Relaxed structures: P6/mmm BaAg5(10-10) on Pnnm PtGe2(010)

2 cells of BaAg5(10-10) on 3 of PtGe2(010), with [1-210] along [100]; the film is strained by −1.1% and −2.9% in the plane and +2.9% along its normal. The learned potential PET-MAD placed the film on the substrate, for up to three pairs of terminations. DFT then relaxed up to 6 Å on each side of the interface, with the rest of the substrate held and the rest of the film rigid, and the same atoms of each slab alone.

The interface (30 Ag, 6 Ba, 24 Ge and 12 Pt atoms), relaxed in r2SCAN+rVV10:
72
Lattice="0 5.7588 0 -8.8156 0 0 0 0 40.32" pbc="T T F"
Ge -8.813 4.778 6.821
Ge -5.875 4.778 6.821
Ge -2.936 4.778 6.821
Pt -7.344 2.918 7.691
Pt -4.405 2.918 7.691
Pt -1.467 2.918 7.691
Ge -8.809 0.987 8.376
Ge -5.87 0.987 8.376
Ge -2.932 0.987 8.376
Ge -7.341 3.84 9.96
Ge -4.403 3.84 9.96
Ge -1.464 3.84 9.96
Pt -8.813 0.007 10.713
Pt -5.875 0.007 10.713
Pt -2.936 0.007 10.713
Ge -7.342 1.896 11.524
Ge -4.404 1.896 11.524
Ge -1.465 1.896 11.524
Ge -8.814 4.758 13.008
Ge -5.86 4.794 13.035
Ge -2.95 4.801 13.043
Pt -7.32 2.893 13.81
Pt -1.494 2.893 13.817
Pt -4.403 2.881 13.862
Ge 0.001 0.989 14.467
Ge -5.87 0.973 14.596
Ge -2.94 0.973 14.62
Ge -7.304 3.845 16.126
Ge -1.514 3.843 16.138
Ge -4.399 3.821 16.232
Pt -8.807 5.742 16.724
Pt -5.913 0.028 16.893
Pt -2.909 0.03 16.918
Ge -7.41 1.873 17.676
Ge -1.401 1.864 17.705
Ge -4.41 1.812 17.898
Ba -0.154 4.522 19.558
Ba -4.572 4.562 19.7
Ag -6.646 1.715 20.043
Ag -2.471 1.679 19.991
Ag -0.154 1.666 21.573
Ag -4.547 1.679 21.761
Ag -6.775 0.216 22.465
Ag -2.333 0.212 22.456
Ag -6.779 3.127 22.494
Ag -2.328 3.133 22.464
Ag -4.551 4.558 23.288
Ag -0.147 4.56 23.277
Ba -4.553 1.692 25.041
Ba -0.146 1.692 25.041
Ag -6.757 4.571 25.041
Ag -2.35 4.571 25.041
Ag -4.553 4.571 26.77
Ag -0.146 4.571 26.77
Ag -6.757 0.252 27.635
Ag -2.35 0.252 27.635
Ag -6.757 3.132 27.635
Ag -2.35 3.132 27.635
Ag -4.553 1.692 28.5
Ag -0.146 1.692 28.5
Ag -6.759 1.693 30.206
Ag -2.351 1.693 30.206
Ba -4.561 4.571 30.22
Ba -0.153 4.571 30.22
Ag -4.559 1.694 32.031
Ag -0.151 1.694 32.031
Ag -6.761 0.224 32.696
Ag -2.353 0.224 32.696
Ag -6.761 3.163 32.697
Ag -2.353 3.163 32.697
Ag -4.559 4.573 33.503
Ag -0.151 4.573 33.503

The strained slab of P6/mmm BaAg5(10-10) alone (30 Ag and 6 Ba atoms), relaxed in r2SCAN+rVV10:
36
Lattice="0 5.7588 0 -8.8156 0 0 0 0 26.88" pbc="T T F"
Ba -4.55 4.575 6.566
Ba -0.143 4.575 6.566
Ag -6.756 1.695 6.718
Ag -2.348 1.695 6.718
Ag -4.552 1.696 8.431
Ag -0.145 1.696 8.431
Ag -6.756 0.237 9.21
Ag -2.349 0.237 9.21
Ag -6.756 3.155 9.21
Ag -2.349 3.155 9.21
Ag -4.552 4.575 10.085
Ag -0.144 4.575 10.085
Ba -4.552 1.696 11.828
Ba -0.144 1.696 11.828
Ag -6.755 4.575 11.828
Ag -2.348 4.575 11.828
Ag -4.552 4.575 13.557
Ag -0.144 4.575 13.557
Ag -6.755 0.256 14.422
Ag -2.348 0.256 14.422
Ag -6.755 3.136 14.422
Ag -2.348 3.136 14.422
Ag -4.552 1.696 15.286
Ag -0.144 1.696 15.286
Ag -6.757 1.697 16.992
Ag -2.35 1.697 16.992
Ba -4.559 4.575 17.007
Ba -0.151 4.575 17.007
Ag -4.557 1.697 18.818
Ag -0.149 1.697 18.818
Ag -6.759 0.228 19.483
Ag -2.352 0.228 19.483
Ag -6.759 3.167 19.484
Ag -2.351 3.167 19.484
Ag -4.557 4.577 20.29
Ag -0.149 4.577 20.29

The interface (30 Ag, 6 Ba, 24 Ge and 12 Pt atoms), relaxed in r2SCAN+rVV10:
72
Lattice="0 5.7588 0 -8.8156 0 0 0 0 40.32" pbc="T T F"
Ge -8.813 4.778 7.17
Ge -5.875 4.778 7.17
Ge -2.936 4.778 7.17
Pt -7.344 2.918 8.04
Pt -4.405 2.918 8.04
Pt -1.467 2.918 8.04
Ge -8.809 0.987 8.725
Ge -5.87 0.987 8.725
Ge -2.932 0.987 8.725
Ge -7.341 3.84 10.309
Ge -4.403 3.84 10.309
Ge -1.464 3.84 10.309
Pt -8.813 0.007 11.062
Pt -5.875 0.007 11.062
Pt -2.936 0.007 11.062
Ge -7.342 1.896 11.873
Ge -4.404 1.896 11.873
Ge -1.465 1.896 11.873
Ge -5.872 4.803 13.387
Ge -2.94 4.804 13.388
Ge 0.001 4.805 13.383
Pt -7.35 2.905 14.164
Pt -4.406 2.892 14.168
Pt -1.464 2.903 14.165
Ge -5.876 0.987 14.943
Ge -2.939 0.986 14.947
Ge 0 0.988 14.931
Ge -7.327 3.903 16.462
Ge -4.409 3.865 16.472
Ge -1.49 3.9 16.464
Pt -5.861 0.047 17.232
Pt -2.958 0.041 17.238
Pt -0.001 0.043 17.209
Ge -7.363 1.922 17.978
Ge -1.457 1.914 17.989
Ge -4.411 1.922 18.116
Ag -0.062 4.011 19.328
Ag -4.458 4.377 19.328
Ag -6.8 5.69 20.05
Ag -2.132 5.683 20.084
Ag -2.359 2.861 20.343
Ag -6.573 2.876 20.351
Ag -4.47 1.215 20.849
Ag -0.055 1.463 20.956
Ag -6.653 1.314 22.732
Ag -2.277 1.313 22.735
Ba -4.461 4.209 22.732
Ba -0.053 4.26 22.712
Ag -4.465 1.333 24.461
Ag -0.057 1.333 24.461
Ag -6.669 2.773 25.326
Ag -2.261 2.773 25.326
Ag -6.669 5.652 25.326
Ag -2.261 5.652 25.326
Ag -4.465 4.213 26.19
Ag -0.057 4.213 26.19
Ba -4.465 1.333 27.92
Ba -0.057 1.333 27.92
Ag -6.669 4.213 27.92
Ag -2.261 4.213 27.92
Ag -4.467 4.213 29.661
Ag -0.059 4.213 29.661
Ag -6.671 2.789 30.5
Ag -2.263 2.789 30.5
Ag -6.671 5.633 30.498
Ag -2.263 5.633 30.498
Ag -4.468 1.335 31.291
Ag -0.06 1.335 31.291
Ag -6.672 1.331 32.996
Ag -2.264 1.331 32.996
Ba -4.462 4.21 33.157
Ba -0.054 4.21 33.157

The strained slab of P6/mmm BaAg5(10-10) alone (30 Ag and 6 Ba atoms), relaxed in r2SCAN+rVV10:
36
Lattice="0 5.7588 0 -8.8156 0 0 0 0 26.88" pbc="T T F"
Ag -4.47 4.207 6.582
Ag -0.063 4.189 6.581
Ag -6.67 2.793 7.39
Ag -2.271 2.793 7.391
Ag -6.679 5.604 7.39
Ag -2.262 5.604 7.391
Ag -4.47 1.312 8.015
Ag -0.062 1.325 8.016
Ba -4.47 4.196 9.847
Ba -0.062 4.2 9.847
Ag -6.673 1.319 9.871
Ag -2.266 1.319 9.871
Ag -4.468 1.319 11.594
Ag -0.061 1.319 11.594
Ag -6.672 2.758 12.458
Ag -2.265 2.758 12.458
Ag -6.672 5.638 12.458
Ag -2.265 5.638 12.458
Ag -4.468 4.198 13.323
Ag -0.061 4.198 13.323
Ba -4.468 1.319 15.053
Ba -0.061 1.319 15.053
Ag -6.672 4.198 15.053
Ag -2.265 4.198 15.053
Ag -4.47 4.199 16.794
Ag -0.062 4.199 16.794
Ag -6.675 2.774 17.633
Ag -2.267 2.774 17.633
Ag -6.674 5.619 17.631
Ag -2.266 5.619 17.631
Ag -4.471 1.32 18.424
Ag -0.063 1.32 18.424
Ag -6.676 1.317 20.129
Ag -2.268 1.317 20.129
Ba -4.465 4.196 20.289
Ba -0.057 4.196 20.289
